Relaxed structures from a DFT study of CoSi2 (Fm-3m); fluorite-type structure, under a constant hydrostatic pressure of 8 GPa, in tension along [100]

They can include metastable forms, forms that only their symmetry keeps from distorting, and reference structures, such as a clean host or a free molecule. Many lattices were held, and may come from another functional.

The crystal (CoSi2), relaxed in r2SCAN with its tensile strain held at 1% and its other strains free, under a hydrostatic pressure of 8 GPa:
{"group": "I4/mmm", "cell": {"a": 3.696, "c": 5.3}, "sites": [["Co", "2a", 0, 0, 0], ["Si", "4d", 0, 0.5, 0.25]]}

The crystal (CoSi2), relaxed in r2SCAN with its tensile strain held at 2.5% and its other strains free, under a hydrostatic pressure of 8 GPa:
{"group": "I4/mmm", "cell": {"a": 3.675, "c": 5.379}, "sites": [["Co", "2a", 0, 0, 0], ["Si", "4d", 0, 0.5, 0.25]]}

The crystal (CoSi2), relaxed in r2SCAN with its tensile strain held at 5% and its other strains free, under a hydrostatic pressure of 8 GPa:
{"group": "I4/mmm", "cell": {"a": 3.642, "c": 5.51}, "sites": [["Co", "2a", 0, 0, 0], ["Si", "4d", 0, 0.5, 0.25]]}

The crystal (CoSi2), relaxed in r2SCAN with its tensile strain held at 7.5% and its other strains free, under a hydrostatic pressure of 8 GPa:
{"group": "I4/mmm", "cell": {"a": 3.611, "c": 5.641}, "sites": [["Co", "2a", 0, 0, 0], ["Si", "4d", 0, 0.5, 0.25]]}

The crystal (CoSi2), relaxed in r2SCAN with its tensile strain held at 10% and its other strains free, under a hydrostatic pressure of 8 GPa:
{"group": "I4/mmm", "cell": {"a": 3.58, "c": 5.772}, "sites": [["Co", "2a", 0, 0, 0], ["Si", "4d", 0, 0.5, 0.25]]}

The crystal (CoSi2), relaxed in r2SCAN with its tensile strain held at 12.5% and its other strains free, under a hydrostatic pressure of 8 GPa:
{"group": "I4/mmm", "cell": {"a": 3.551, "c": 5.903}, "sites": [["Co", "2a", 0, 0, 0], ["Si", "4d", 0, 0.5, 0.25]]}

The crystal (CoSi2), relaxed in r2SCAN with its tensile strain held at 15% and its other strains free, under a hydrostatic pressure of 8 GPa:
{"group": "I4/mmm", "cell": {"a": 3.526, "c": 6.034}, "sites": [["Co", "2a", 0, 0, 0], ["Si", "4d", 0, 0.5, 0.25]]}

The crystal (CoSi2), relaxed in r2SCAN with its tensile strain held at 17.5% and its other strains free, under a hydrostatic pressure of 8 GPa:
{"group": "I4/mmm", "cell": {"a": 3.501, "c": 6.166}, "sites": [["Co", "2a", 0, 0, 0], ["Si", "4d", 0, 0.5, 0.25]]}

The crystal (CoSi2), relaxed in r2SCAN with its tensile strain held at 20% and its other strains free, under a hydrostatic pressure of 8 GPa:
{"group": "I4/mmm", "cell": {"a": 3.479, "c": 6.297}, "sites": [["Co", "2a", 0, 0, 0], ["Si", "4d", 0, 0.5, 0.25]]}

The crystal (CoSi2), relaxed in r2SCAN with its tensile strain held at 22.5% and its other strains free, under a hydrostatic pressure of 8 GPa:
{"group": "I4/mmm", "cell": {"a": 3.46, "c": 6.428}, "sites": [["Co", "2a", 0, 0, 0], ["Si", "4d", 0, 0.5, 0.25]]}

The crystal (CoSi2), relaxed in r2SCAN with its tensile strain held at 25% and its other strains free, under a hydrostatic pressure of 8 GPa:
{"group": "I4/mmm", "cell": {"a": 3.443, "c": 6.559}, "sites": [["Co", "2a", 0, 0, 0], ["Si", "4d", 0, 0.5, 0.25]]}

The crystal (CoSi2), relaxed in r2SCAN with its tensile strain held at 27.5% and its other strains free, under a hydrostatic pressure of 8 GPa:
{"group": "I4/mmm", "cell": {"a": 3.427, "c": 6.69}, "sites": [["Co", "2a", 0, 0, 0], ["Si", "4d", 0, 0.5, 0.25]]}

The crystal (CoSi2), relaxed in r2SCAN with its tensile strain held at 30% and its other strains free, under a hydrostatic pressure of 8 GPa:
{"group": "I4/mmm", "cell": {"a": 3.413, "c": 6.822}, "sites": [["Co", "2a", 0, 0, 0], ["Si", "4d", 0, 0.5, 0.25]]}

The crystal (CoSi2), relaxed in r2SCAN with its tensile strain held at 32.5% and its other strains free, under a hydrostatic pressure of 8 GPa:
{"group": "I4/mmm", "cell": {"a": 3.4, "c": 6.953}, "sites": [["Co", "2a", 0, 0, 0], ["Si", "4d", 0, 0.5, 0.25]]}

The crystal (CoSi2), relaxed in r2SCAN with its tensile strain held at 35% and its other strains free, under a hydrostatic pressure of 8 GPa:
{"group": "I4/mmm", "cell": {"a": 3.388, "c": 7.084}, "sites": [["Co", "2a", 0, 0, 0], ["Si", "4d", 0, 0.5, 0.25]]}

The crystal (CoSi2), relaxed in r2SCAN with its tensile strain held at 37.5% and its other strains free, under a hydrostatic pressure of 8 GPa:
{"group": "I4/mmm", "cell": {"a": 3.377, "c": 7.215}, "sites": [["Co", "2a", 0, 0, 0], ["Si", "4d", 0, 0.5, 0.25]]}

The crystal (CoSi2), relaxed in r2SCAN with its tensile strain held at 40% and its other strains free, under a hydrostatic pressure of 8 GPa:
{"group": "I4/mmm", "cell": {"a": 3.366, "c": 7.346}, "sites": [["Co", "2a", 0, 0, 0], ["Si", "4d", 0, 0.5, 0.25]]}

The crystal (CoSi2), relaxed in r2SCAN with its tensile strain held at 42.5% and its other strains free, under a hydrostatic pressure of 8 GPa:
{"group": "I4/mmm", "cell": {"a": 3.356, "c": 7.477}, "sites": [["Co", "2a", 0, 0, 0], ["Si", "4d", 0, 0.5, 0.25]]}

The crystal (CoSi2), relaxed in r2SCAN with its tensile strain held at 45% and its other strains free, under a hydrostatic pressure of 8 GPa:
{"group": "I4/mmm", "cell": {"a": 3.347, "c": 7.609}, "sites": [["Co", "2a", 0, 0, 0], ["Si", "4d", 0, 0.5, 0.25]]}

The crystal (CoSi2), relaxed in r2SCAN with its tensile strain held at 47.5% and its other strains free, under a hydrostatic pressure of 8 GPa:
{"group": "I4/mmm", "cell": {"a": 3.339, "c": 7.74}, "sites": [["Co", "2a", 0, 0, 0], ["Si", "4d", 0, 0.5, 0.25]]}

The crystal (CoSi2), relaxed in r2SCAN with its tensile strain held at 50% and its other strains free, under a hydrostatic pressure of 8 GPa:
{"group": "I4/mmm", "cell": {"a": 3.331, "c": 7.871}, "sites": [["Co", "2a", 0, 0, 0], ["Si", "4d", 0, 0.5, 0.25]]}

The crystal (CoSi2), relaxed in r2SCAN with its tensile strain held at 52.5% and its other strains free, under a hydrostatic pressure of 8 GPa:
{"group": "I4/mmm", "cell": {"a": 3.324, "c": 8.002}, "sites": [["Co", "2a", 0, 0, 0], ["Si", "4d", 0, 0.5, 0.25]]}

The crystal (CoSi2), relaxed in r2SCAN with its tensile strain held at 55% and its other strains free, under a hydrostatic pressure of 8 GPa:
{"group": "I4/mmm", "cell": {"a": 3.317, "c": 8.133}, "sites": [["Co", "2a", 0, 0, 0], ["Si", "4d", 0, 0.5, 0.25]]}

The crystal (CoSi2), relaxed in r2SCAN with its tensile strain held at 57.5% and its other strains free, under a hydrostatic pressure of 8 GPa:
{"group": "I4/mmm", "cell": {"a": 3.311, "c": 8.265}, "sites": [["Co", "2a", 0, 0, 0], ["Si", "4d", 0, 0.5, 0.25]]}

The crystal (CoSi2), relaxed in r2SCAN with its tensile strain held at 62.5% and its other strains free, under a hydrostatic pressure of 8 GPa:
{"group": "I4/mmm", "cell": {"a": 3.298, "c": 8.527}, "sites": [["Co", "2a", 0, 0, 0], ["Si", "4d", 0, 0.5, 0.25]]}

The crystal (CoSi2), relaxed in r2SCAN with its tensile strain held at 65% and its other strains free, under a hydrostatic pressure of 8 GPa:
{"group": "I4/mmm", "cell": {"a": 3.295, "c": 8.658}, "sites": [["Co", "2a", 0, 0, 0], ["Si", "4d", 0, 0.5, 0.25]]}

The crystal (CoSi2), relaxed in r2SCAN with its tensile strain held at 67.5% and its other strains free, under a hydrostatic pressure of 8 GPa:
{"group": "I4/mmm", "cell": {"a": 3.289, "c": 8.789}, "sites": [["Co", "2a", 0, 0, 0], ["Si", "4d", 0, 0.5, 0.25]]}

The crystal (CoSi2), relaxed in r2SCAN with its tensile strain held at 70% and its other strains free, under a hydrostatic pressure of 8 GPa:
{"group": "I4/mmm", "cell": {"a": 3.286, "c": 8.92}, "sites": [["Co", "2a", 0, 0, 0], ["Si", "4d", 0, 0.5, 0.25]]}

The crystal (CoSi2), relaxed in r2SCAN with its tensile strain held at 60% and its other strains free, under a hydrostatic pressure of 8 GPa:
{"group": "I4/mmm", "cell": {"a": 3.305, "c": 8.396}, "sites": [["Co", "2a", 0, 0, 0], ["Si", "4d", 0, 0.5, 0.25]]}

The crystal (CoSi2), relaxed in PBEsol with its tensile strain held at 1% and its other strains free, under a hydrostatic pressure of 8 GPa:
{"group": "I4/mmm", "cell": {"a": 3.697, "c": 5.301}, "sites": [["Co", "2a", 0, 0, 0], ["Si", "4d", 0, 0.5, 0.25]]}

The crystal (CoSi2), relaxed in PBEsol with its tensile strain held at 2.5% and its other strains free, under a hydrostatic pressure of 8 GPa:
{"group": "I4/mmm", "cell": {"a": 3.676, "c": 5.38}, "sites": [["Co", "2a", 0, 0, 0], ["Si", "4d", 0, 0.5, 0.25]]}

The crystal (CoSi2), relaxed in PBEsol with its tensile strain held at 5% and its other strains free, under a hydrostatic pressure of 8 GPa:
{"group": "I4/mmm", "cell": {"a": 3.642, "c": 5.511}, "sites": [["Co", "2a", 0, 0, 0], ["Si", "4d", 0, 0.5, 0.25]]}

The crystal (CoSi2), relaxed in PBEsol with its tensile strain held at 7.5% and its other strains free, under a hydrostatic pressure of 8 GPa:
{"group": "I4/mmm", "cell": {"a": 3.61, "c": 5.642}, "sites": [["Co", "2a", 0, 0, 0], ["Si", "4d", 0, 0.5, 0.25]]}

The crystal (CoSi2), relaxed in PBEsol with its tensile strain held at 10% and its other strains free, under a hydrostatic pressure of 8 GPa:
{"group": "I4/mmm", "cell": {"a": 3.58, "c": 5.773}, "sites": [["Co", "2a", 0, 0, 0], ["Si", "4d", 0, 0.5, 0.25]]}

The crystal (CoSi2), relaxed in PBEsol with its tensile strain held at 12.5% and its other strains free, under a hydrostatic pressure of 8 GPa:
{"group": "I4/mmm", "cell": {"a": 3.551, "c": 5.904}, "sites": [["Co", "2a", 0, 0, 0], ["Si", "4d", 0, 0.5, 0.25]]}

The crystal (CoSi2), relaxed in PBEsol with its tensile strain held at 15% and its other strains free, under a hydrostatic pressure of 8 GPa:
{"group": "I4/mmm", "cell": {"a": 3.526, "c": 6.036}, "sites": [["Co", "2a", 0, 0, 0], ["Si", "4d", 0, 0.5, 0.25]]}

The crystal (CoSi2), relaxed in PBEsol with its tensile strain held at 17.5% and its other strains free, under a hydrostatic pressure of 8 GPa:
{"group": "I4/mmm", "cell": {"a": 3.501, "c": 6.167}, "sites": [["Co", "2a", 0, 0, 0], ["Si", "4d", 0, 0.5, 0.25]]}

The crystal (CoSi2), relaxed in PBEsol with its tensile strain held at 20% and its other strains free, under a hydrostatic pressure of 8 GPa:
{"group": "I4/mmm", "cell": {"a": 3.478, "c": 6.298}, "sites": [["Co", "2a", 0, 0, 0], ["Si", "4d", 0, 0.5, 0.25]]}

The crystal (CoSi2), relaxed in PBEsol with its tensile strain held at 22.5% and its other strains free, under a hydrostatic pressure of 8 GPa:
{"group": "I4/mmm", "cell": {"a": 3.458, "c": 6.429}, "sites": [["Co", "2a", 0, 0, 0], ["Si", "4d", 0, 0.5, 0.25]]}

The crystal (CoSi2), relaxed in PBEsol with its tensile strain held at 25% and its other strains free, under a hydrostatic pressure of 8 GPa:
{"group": "I4/mmm", "cell": {"a": 3.441, "c": 6.56}, "sites": [["Co", "2a", 0, 0, 0], ["Si", "4d", 0, 0.5, 0.25]]}

The crystal (CoSi2), relaxed in PBEsol with its tensile strain held at 27.5% and its other strains free, under a hydrostatic pressure of 8 GPa:
{"group": "I4/mmm", "cell": {"a": 3.425, "c": 6.692}, "sites": [["Co", "2a", 0, 0, 0], ["Si", "4d", 0, 0.5, 0.25]]}

The crystal (CoSi2), relaxed in PBEsol with its tensile strain held at 30% and its other strains free, under a hydrostatic pressure of 8 GPa:
{"group": "I4/mmm", "cell": {"a": 3.41, "c": 6.823}, "sites": [["Co", "2a", 0, 0, 0], ["Si", "4d", 0, 0.5, 0.25]]}

The crystal (CoSi2), relaxed in PBEsol with its tensile strain held at 32.5% and its other strains free, under a hydrostatic pressure of 8 GPa:
{"group": "I4/mmm", "cell": {"a": 3.396, "c": 6.954}, "sites": [["Co", "2a", 0, 0, 0], ["Si", "4d", 0, 0.5, 0.25]]}

The crystal (CoSi2), relaxed in PBEsol with its tensile strain held at 35% and its other strains free, under a hydrostatic pressure of 8 GPa:
{"group": "I4/mmm", "cell": {"a": 3.383, "c": 7.085}, "sites": [["Co", "2a", 0, 0, 0], ["Si", "4d", 0, 0.5, 0.25]]}

The crystal (CoSi2), relaxed in PBEsol with its tensile strain held at 37.5% and its other strains free, under a hydrostatic pressure of 8 GPa:
{"group": "I4/mmm", "cell": {"a": 3.371, "c": 7.216}, "sites": [["Co", "2a", 0, 0, 0], ["Si", "4d", 0, 0.5, 0.25]]}

The crystal (CoSi2), relaxed in PBEsol with its tensile strain held at 40% and its other strains free, under a hydrostatic pressure of 8 GPa:
{"group": "I4/mmm", "cell": {"a": 3.359, "c": 7.348}, "sites": [["Co", "2a", 0, 0, 0], ["Si", "4d", 0, 0.5, 0.25]]}

The crystal (CoSi2), relaxed in PBEsol with its tensile strain held at 42.5% and its other strains free, under a hydrostatic pressure of 8 GPa:
{"group": "I4/mmm", "cell": {"a": 3.348, "c": 7.479}, "sites": [["Co", "2a", 0, 0, 0], ["Si", "4d", 0, 0.5, 0.25]]}

The crystal (CoSi2), relaxed in PBEsol with its tensile strain held at 45% and its other strains free, under a hydrostatic pressure of 8 GPa:
{"group": "I4/mmm", "cell": {"a": 3.338, "c": 7.61}, "sites": [["Co", "2a", 0, 0, 0], ["Si", "4d", 0, 0.5, 0.25]]}

The crystal (CoSi2), relaxed in PBEsol with its tensile strain held at 47.5% and its other strains free, under a hydrostatic pressure of 8 GPa:
{"group": "I4/mmm", "cell": {"a": 3.329, "c": 7.741}, "sites": [["Co", "2a", 0, 0, 0], ["Si", "4d", 0, 0.5, 0.25]]}

The crystal (CoSi2), relaxed in PBEsol with its tensile strain held at 50% and its other strains free, under a hydrostatic pressure of 8 GPa:
{"group": "I4/mmm", "cell": {"a": 3.32, "c": 7.873}, "sites": [["Co", "2a", 0, 0, 0], ["Si", "4d", 0, 0.5, 0.25]]}

The crystal (CoSi2), relaxed in PBEsol with its tensile strain held at 52.5% and its other strains free, under a hydrostatic pressure of 8 GPa:
{"group": "I4/mmm", "cell": {"a": 3.312, "c": 8.004}, "sites": [["Co", "2a", 0, 0, 0], ["Si", "4d", 0, 0.5, 0.25]]}

The crystal (CoSi2), relaxed in PBEsol with its tensile strain held at 55% and its other strains free, under a hydrostatic pressure of 8 GPa:
{"group": "I4/mmm", "cell": {"a": 3.304, "c": 8.135}, "sites": [["Co", "2a", 0, 0, 0], ["Si", "4d", 0, 0.5, 0.25]]}

The crystal (CoSi2), relaxed in PBEsol with its tensile strain held at 57.5% and its other strains free, under a hydrostatic pressure of 8 GPa:
{"group": "I4/mmm", "cell": {"a": 3.298, "c": 8.266}, "sites": [["Co", "2a", 0, 0, 0], ["Si", "4d", 0, 0.5, 0.25]]}

The crystal (CoSi2), relaxed in PBEsol with its tensile strain held at 60% and its other strains free, under a hydrostatic pressure of 8 GPa:
{"group": "I4/mmm", "cell": {"a": 3.293, "c": 8.397}, "sites": [["Co", "2a", 0, 0, 0], ["Si", "4d", 0, 0.5, 0.25]]}

The crystal (CoSi2), relaxed in PBEsol with its tensile strain held at 62.5% and its other strains free, under a hydrostatic pressure of 8 GPa:
{"group": "I4/mmm", "cell": {"a": 3.286, "c": 8.529}, "sites": [["Co", "2a", 0, 0, 0], ["Si", "4d", 0, 0.5, 0.25]]}

The crystal (CoSi2), relaxed in PBEsol with its tensile strain held at 65% and its other strains free, under a hydrostatic pressure of 8 GPa:
{"group": "I4/mmm", "cell": {"a": 3.28, "c": 8.66}, "sites": [["Co", "2a", 0, 0, 0], ["Si", "4d", 0, 0.5, 0.25]]}

The crystal (CoSi2), relaxed in PBEsol with its tensile strain held at 67.5% and its other strains free, under a hydrostatic pressure of 8 GPa:
{"group": "I4/mmm", "cell": {"a": 3.276, "c": 8.791}, "sites": [["Co", "2a", 0, 0, 0], ["Si", "4d", 0, 0.5, 0.25]]}

The crystal (CoSi2), relaxed in PBEsol with its tensile strain held at 70% and its other strains free, under a hydrostatic pressure of 8 GPa:
{"group": "I4/mmm", "cell": {"a": 3.271, "c": 8.922}, "sites": [["Co", "2a", 0, 0, 0], ["Si", "4d", 0, 0.5, 0.25]]}

The crystal (CoSi2), relaxed in RPBE with its tensile strain held at 1% and its other strains free, under a hydrostatic pressure of 8 GPa:
{"group": "I4/mmm", "cell": {"a": 3.741, "c": 5.363}, "sites": [["Co", "2a", 0, 0, 0], ["Si", "4d", 0, 0.5, 0.25]]}

The crystal (CoSi2), relaxed in RPBE with its tensile strain held at 2.5% and its other strains free, under a hydrostatic pressure of 8 GPa:
{"group": "I4/mmm", "cell": {"a": 3.719, "c": 5.443}, "sites": [["Co", "2a", 0, 0, 0], ["Si", "4d", 0, 0.5, 0.25]]}

The crystal (CoSi2), relaxed in RPBE with its tensile strain held at 5% and its other strains free, under a hydrostatic pressure of 8 GPa:
{"group": "I4/mmm", "cell": {"a": 3.684, "c": 5.576}, "sites": [["Co", "2a", 0, 0, 0], ["Si", "4d", 0, 0.5, 0.25]]}

The crystal (CoSi2), relaxed in RPBE with its tensile strain held at 7.5% and its other strains free, under a hydrostatic pressure of 8 GPa:
{"group": "I4/mmm", "cell": {"a": 3.651, "c": 5.708}, "sites": [["Co", "2a", 0, 0, 0], ["Si", "4d", 0, 0.5, 0.25]]}

The crystal (CoSi2), relaxed in RPBE with its tensile strain held at 10% and its other strains free, under a hydrostatic pressure of 8 GPa:
{"group": "I4/mmm", "cell": {"a": 3.621, "c": 5.841}, "sites": [["Co", "2a", 0, 0, 0], ["Si", "4d", 0, 0.5, 0.25]]}

The crystal (CoSi2), relaxed in RPBE with its tensile strain held at 12.5% and its other strains free, under a hydrostatic pressure of 8 GPa:
{"group": "I4/mmm", "cell": {"a": 3.591, "c": 5.974}, "sites": [["Co", "2a", 0, 0, 0], ["Si", "4d", 0, 0.5, 0.25]]}

The crystal (CoSi2), relaxed in RPBE with its tensile strain held at 15% and its other strains free, under a hydrostatic pressure of 8 GPa:
{"group": "I4/mmm", "cell": {"a": 3.564, "c": 6.107}, "sites": [["Co", "2a", 0, 0, 0], ["Si", "4d", 0, 0.5, 0.25]]}

The crystal (CoSi2), relaxed in RPBE with its tensile strain held at 17.5% and its other strains free, under a hydrostatic pressure of 8 GPa:
{"group": "I4/mmm", "cell": {"a": 3.538, "c": 6.239}, "sites": [["Co", "2a", 0, 0, 0], ["Si", "4d", 0, 0.5, 0.25]]}

The crystal (CoSi2), relaxed in RPBE with its tensile strain held at 20% and its other strains free, under a hydrostatic pressure of 8 GPa:
{"group": "I4/mmm", "cell": {"a": 3.516, "c": 6.372}, "sites": [["Co", "2a", 0, 0, 0], ["Si", "4d", 0, 0.5, 0.25]]}

The crystal (CoSi2), relaxed in RPBE with its tensile strain held at 22.5% and its other strains free, under a hydrostatic pressure of 8 GPa:
{"group": "I4/mmm", "cell": {"a": 3.495, "c": 6.505}, "sites": [["Co", "2a", 0, 0, 0], ["Si", "4d", 0, 0.5, 0.25]]}

The crystal (CoSi2), relaxed in RPBE with its tensile strain held at 25% and its other strains free, under a hydrostatic pressure of 8 GPa:
{"group": "I4/mmm", "cell": {"a": 3.478, "c": 6.638}, "sites": [["Co", "2a", 0, 0, 0], ["Si", "4d", 0, 0.5, 0.25]]}

The crystal (CoSi2), relaxed in RPBE with its tensile strain held at 27.5% and its other strains free, under a hydrostatic pressure of 8 GPa:
{"group": "I4/mmm", "cell": {"a": 3.462, "c": 6.771}, "sites": [["Co", "2a", 0, 0, 0], ["Si", "4d", 0, 0.5, 0.25]]}

The crystal (CoSi2), relaxed in RPBE with its tensile strain held at 30% and its other strains free, under a hydrostatic pressure of 8 GPa:
{"group": "I4/mmm", "cell": {"a": 3.447, "c": 6.903}, "sites": [["Co", "2a", 0, 0, 0], ["Si", "4d", 0, 0.5, 0.25]]}

The crystal (CoSi2), relaxed in RPBE with its tensile strain held at 32.5% and its other strains free, under a hydrostatic pressure of 8 GPa:
{"group": "I4/mmm", "cell": {"a": 3.433, "c": 7.036}, "sites": [["Co", "2a", 0, 0, 0], ["Si", "4d", 0, 0.5, 0.25]]}

The crystal (CoSi2), relaxed in RPBE with its tensile strain held at 35% and its other strains free, under a hydrostatic pressure of 8 GPa:
{"group": "I4/mmm", "cell": {"a": 3.42, "c": 7.169}, "sites": [["Co", "2a", 0, 0, 0], ["Si", "4d", 0, 0.5, 0.25]]}

The crystal (CoSi2), relaxed in RPBE with its tensile strain held at 37.5% and its other strains free, under a hydrostatic pressure of 8 GPa:
{"group": "I4/mmm", "cell": {"a": 3.407, "c": 7.302}, "sites": [["Co", "2a", 0, 0, 0], ["Si", "4d", 0, 0.5, 0.25]]}

The crystal (CoSi2), relaxed in RPBE with its tensile strain held at 40% and its other strains free, under a hydrostatic pressure of 8 GPa:
{"group": "I4/mmm", "cell": {"a": 3.396, "c": 7.434}, "sites": [["Co", "2a", 0, 0, 0], ["Si", "4d", 0, 0.5, 0.25]]}

The crystal (CoSi2), relaxed in RPBE with its tensile strain held at 42.5% and its other strains free, under a hydrostatic pressure of 8 GPa:
{"group": "I4/mmm", "cell": {"a": 3.385, "c": 7.567}, "sites": [["Co", "2a", 0, 0, 0], ["Si", "4d", 0, 0.5, 0.25]]}

The crystal (CoSi2), relaxed in RPBE with its tensile strain held at 45% and its other strains free, under a hydrostatic pressure of 8 GPa:
{"group": "I4/mmm", "cell": {"a": 3.375, "c": 7.7}, "sites": [["Co", "2a", 0, 0, 0], ["Si", "4d", 0, 0.5, 0.25]]}

The crystal (CoSi2), relaxed in RPBE with its tensile strain held at 47.5% and its other strains free, under a hydrostatic pressure of 8 GPa:
{"group": "I4/mmm", "cell": {"a": 3.366, "c": 7.833}, "sites": [["Co", "2a", 0, 0, 0], ["Si", "4d", 0, 0.5, 0.25]]}

The crystal (CoSi2), relaxed in RPBE with its tensile strain held at 50% and its other strains free, under a hydrostatic pressure of 8 GPa:
{"group": "I4/mmm", "cell": {"a": 3.357, "c": 7.965}, "sites": [["Co", "2a", 0, 0, 0], ["Si", "4d", 0, 0.5, 0.25]]}

The crystal (CoSi2), relaxed in RPBE with its tensile strain held at 52.5% and its other strains free, under a hydrostatic pressure of 8 GPa:
{"group": "I4/mmm", "cell": {"a": 3.349, "c": 8.098}, "sites": [["Co", "2a", 0, 0, 0], ["Si", "4d", 0, 0.5, 0.25]]}

The crystal (CoSi2), relaxed in RPBE with its tensile strain held at 55% and its other strains free, under a hydrostatic pressure of 8 GPa:
{"group": "I4/mmm", "cell": {"a": 3.342, "c": 8.231}, "sites": [["Co", "2a", 0, 0, 0], ["Si", "4d", 0, 0.5, 0.25]]}

The crystal (CoSi2), relaxed in RPBE with its tensile strain held at 57.5% and its other strains free, under a hydrostatic pressure of 8 GPa:
{"group": "I4/mmm", "cell": {"a": 3.335, "c": 8.364}, "sites": [["Co", "2a", 0, 0, 0], ["Si", "4d", 0, 0.5, 0.25]]}

The crystal (CoSi2), relaxed in RPBE with its tensile strain held at 60% and its other strains free, under a hydrostatic pressure of 8 GPa:
{"group": "I4/mmm", "cell": {"a": 3.329, "c": 8.496}, "sites": [["Co", "2a", 0, 0, 0], ["Si", "4d", 0, 0.5, 0.25]]}

The crystal (CoSi2), relaxed in RPBE with its tensile strain held at 62.5% and its other strains free, under a hydrostatic pressure of 8 GPa:
{"group": "I4/mmm", "cell": {"a": 3.323, "c": 8.629}, "sites": [["Co", "2a", 0, 0, 0], ["Si", "4d", 0, 0.5, 0.25]]}

The crystal (CoSi2), relaxed in RPBE with its tensile strain held at 65% and its other strains free, under a hydrostatic pressure of 8 GPa:
{"group": "I4/mmm", "cell": {"a": 3.317, "c": 8.762}, "sites": [["Co", "2a", 0, 0, 0], ["Si", "4d", 0, 0.5, 0.25]]}

The crystal (CoSi2), relaxed in RPBE with its tensile strain held at 67.5% and its other strains free, under a hydrostatic pressure of 8 GPa:
{"group": "I4/mmm", "cell": {"a": 3.313, "c": 8.895}, "sites": [["Co", "2a", 0, 0, 0], ["Si", "4d", 0, 0.5, 0.25]]}

The crystal (CoSi2), relaxed in RPBE with its tensile strain held at 70% and its other strains free, under a hydrostatic pressure of 8 GPa:
{"group": "I4/mmm", "cell": {"a": 3.308, "c": 9.027}, "sites": [["Co", "2a", 0, 0, 0], ["Si", "4d", 0, 0.5, 0.25]]}
